Relaxed structures: Im-3m V(110) on Fdd2 Y3Ge5(001)

8 cells of V(110) on 1 of Y3Ge5(001), with [001] along [100]; the film is strained by +2.7% and −3.6% in the plane and +0.2% along its normal. The learned potential PET-MAD placed the film on the substrate, for up to three pairs of terminations. DFT then relaxed up to 6 Å on each side of the interface, with the rest of the substrate held and the rest of the film rigid, and the same atoms of each slab alone.

The interface (Ge20V48Y12), relaxed in r2SCAN+rVV10:
80
Lattice="5.7444 0 0 -2.8722 8.6555 0 0 0 38.4" pbc="T T F"
Ge 1.438 1.596 6.778
Ge 1.439 7.066 6.776
Y 4.266 1.355 7.799
Y -1.39 7.3 7.813
Y 1.438 4.33 8.015
Ge -1.435 4.328 8.677
Ge 1.263 1.289 9.206
Ge 1.608 7.368 9.207
Ge 2.96 2.829 10.26
Ge -0.089 5.826 10.259
Y -0.036 2.88 11.341
Y 2.907 5.777 11.338
Y 2.872 0.001 11.426
Ge 0 0 12.232
Ge 2.526 3.21 12.742
Ge 0.346 5.446 12.742
Ge 4.303 1.514 13.686
Ge -1.431 7.142 13.686
Y 1.331 1.433 14.741
Y 1.533 7.227 14.749
Y 4.296 4.329 14.823
Ge 1.423 4.326 15.623
Ge 3.857 1.062 16.221
Ge -1.022 7.584 16.195
Ge -0.107 2.82 16.98
Ge 2.939 5.824 17.001
Y 0.166 5.769 18.23
Y 0.036 0.032 18.278
Y 2.622 2.895 18.268
Ge 0.044 8.612 19.163
Ge -0.419 2.975 19.397
Ge 3.15 5.786 19.43
V 1.004 7.402 21.138
V -1.869 7.493 21.147
V 5.102 0.983 21.208
V -0.607 5.2 21.241
V 2.231 1.03 21.281
V 3.591 3.145 21.275
V 0.872 3.106 21.394
V 2.126 5.186 21.492
V 0.842 0.934 23.345
V 3.743 0.919 23.32
V 3.747 5.287 23.339
V 2.326 7.436 23.299
V -0.559 7.471 23.283
V -0.64 3.081 23.364
V 2.265 3.086 23.43
V 0.814 5.272 23.421
V 2.307 0.93 25.442
V 5.169 0.915 25.436
V -0.576 5.284 25.448
V 0.864 7.436 25.436
V -2.003 7.454 25.425
V 0.843 3.092 25.481
V 3.743 3.097 25.471
V 2.313 5.277 25.467
V 0.868 0.94 27.531
V 3.74 0.94 27.531
V -0.568 3.104 27.531
V 2.304 3.104 27.531
V 0.868 5.268 27.531
V 3.74 5.268 27.531
V -0.568 7.432 27.531
V 2.304 7.432 27.531
V 2.299 0.938 29.66
V 5.171 0.938 29.66
V 0.863 3.102 29.66
V 3.735 3.102 29.66
V -0.573 5.266 29.66
V 2.299 5.266 29.66
V -2.009 7.43 29.66
V 0.863 7.43 29.66
V 0.859 0.936 31.639
V 3.731 0.936 31.639
V -0.577 3.1 31.639
V 2.295 3.1 31.639
V 0.859 5.263 31.639
V 3.731 5.263 31.639
V -0.577 7.427 31.639
V 2.295 7.427 31.639

The strained slab of Im-3m V(110) alone (V48), relaxed in r2SCAN+rVV10:
48
Lattice="5.7444 0 0 -2.8722 8.6555 0 0 0 24" pbc="T T F"
V 2.273 0.945 6.878
V 5.145 0.945 6.878
V 0.836 3.109 6.878
V 3.709 3.109 6.878
V -0.6 5.273 6.878
V 2.273 5.273 6.878
V -2.036 7.437 6.878
V 0.837 7.437 6.878
V 0.839 0.944 8.865
V 3.711 0.944 8.865
V -0.598 3.108 8.865
V 2.275 3.108 8.865
V 0.839 5.272 8.865
V 3.711 5.272 8.865
V -0.598 7.436 8.865
V 2.275 7.436 8.865
V 2.277 0.945 10.985
V 5.15 0.945 10.985
V 0.841 3.109 10.985
V 3.713 3.109 10.985
V -0.595 5.273 10.985
V 2.277 5.273 10.985
V -2.031 7.436 10.985
V 0.841 7.436 10.985
V 0.841 0.945 13.045
V 3.713 0.945 13.045
V -0.595 3.109 13.045
V 2.277 3.109 13.045
V 0.841 5.273 13.045
V 3.713 5.273 13.045
V -0.595 7.437 13.045
V 2.277 7.437 13.045
V 2.272 0.943 15.174
V 5.144 0.943 15.174
V 0.836 3.107 15.174
V 3.708 3.107 15.174
V -0.6 5.271 15.174
V 2.272 5.271 15.174
V -2.036 7.435 15.174
V 0.836 7.435 15.174
V 0.832 0.941 17.153
V 3.704 0.941 17.153
V -0.604 3.104 17.153
V 2.268 3.104 17.153
V 0.832 5.268 17.153
V 3.704 5.268 17.153
V -0.604 7.432 17.153
V 2.268 7.432 17.153
